Relaxed structures: Zn3Al2Se6

In Zn3Al2Se6, a fraction x of the Zn atoms was replaced by Cd. Every composition used one cell of 11 atoms with 3 of these sites, and the atoms and the lattice relaxed.

Zn3Al2Se6 (R3), relaxed in LDA (SIESTA):
{"group": "R3", "cell": {"a": 6.775, "c": 19.141}, "sites": [["Al", "3a", 0, 0, 0.5007], ["Al", "3a", 0, 0, 0.836], ["Se", "3a", 0, 0, 0.0563], ["Se", "3a", 0, 0, 0.3739], ["Se", "3a", 0, 0, 0.7092], ["Se", "9b", 0.0008, 0.3198, 0.2048], ["Zn", "9b", 0.0244, 0.3532, 0.6657]]}

Zn2CdAl2Se6 (P1), relaxed in PBEsol (our DFT code):
11
Lattice="3.5081 1.9816 6.4676 -3.4433 1.9838 6.4322 0.0343 -4.0263 6.4687" pbc="T T T"
Se -0.182 -0.027 1.122
Cd -1.311 1.993 6.492
Se 0.101 -0.138 7.233
Al 0.097 -0.033 9.66
Se -1.083 -2.018 10.345
Se -1.043 1.982 10.39
Se 2.37 -0.038 10.497
Zn -0.998 2.089 12.845
Zn 2.405 -0.219 12.944
Se 0.102 0.072 13.748
Al 0.113 -0.008 16.163

Zn2CdAl2Se6 (P1), relaxed in LDA (SIESTA):
11
Lattice="3.4683 1.9735 6.4545 -3.4245 1.9727 6.4311 0.0211 -3.996 6.4582" pbc="T T T"
Se -0.169 -0.032 1.168
Cd -1.323 1.978 6.463
Se 0.085 -0.122 7.24
Al 0.076 -0.023 9.666
Se -1.067 -2.044 10.321
Se -1.112 1.978 10.361
Se 2.362 0.013 10.469
Zn -1.005 2.089 12.819
Zn 2.376 -0.21 12.92
Se 0.072 0.066 13.729
Al 0.08 0 16.145

ZnCd2Al2Se6 (P1), relaxed in PBEsol (our DFT code):
11
Lattice="3.579 2.0472 6.5533 -3.5016 2.0511 6.5108 0.0421 -4.0729 6.5242" pbc="T T T"
Se -0.04 -0.164 1.224
Se 0.176 0.017 7.328
Al 0.075 0.058 9.751
Se -1.176 -1.919 10.388
Se 2.362 -0.033 10.531
Se -1.002 2.079 10.582
Cd -1.291 -2.032 13.003
Zn -0.95 2.183 13.048
Cd 2.51 -0.185 13.154
Se 0.002 0.085 13.916
Al 0.062 0.066 16.32

ZnCd2Al2Se6 (P1), relaxed in LDA (SIESTA):
11
Lattice="3.5327 2.0211 6.538 -3.4781 2.024 6.5078 0.0298 -4.042 6.522" pbc="T T T"
Se -0.03 -0.151 1.272
Se 0.149 0.01 7.337
Al 0.053 0.045 9.761
Se -1.15 -1.972 10.371
Se 2.357 0.009 10.506
Se -1.078 2.052 10.557
Cd -1.315 -2.03 12.975
Zn -0.967 2.163 13.029
Cd 2.474 -0.208 13.113
Se -0.015 0.061 13.897
Al 0.035 0.042 16.303

Cd3Al2Se6 (R3), relaxed in LDA (SIESTA):
{"group": "R3", "cell": {"a": 7.12, "c": 19.784}, "sites": [["Al", "3a", 0, 0, 0.1682], ["Al", "3a", 0, 0, 0.5021], ["Cd", "9b", 0.0046, 0.3023, 0.0003], ["Se", "3a", 0, 0, 0.2892], ["Se", "3a", 0, 0, 0.6244], ["Se", "3a", 0, 0, 0.9302], ["Se", "9b", 0.0006, 0.3481, 0.7992]]}
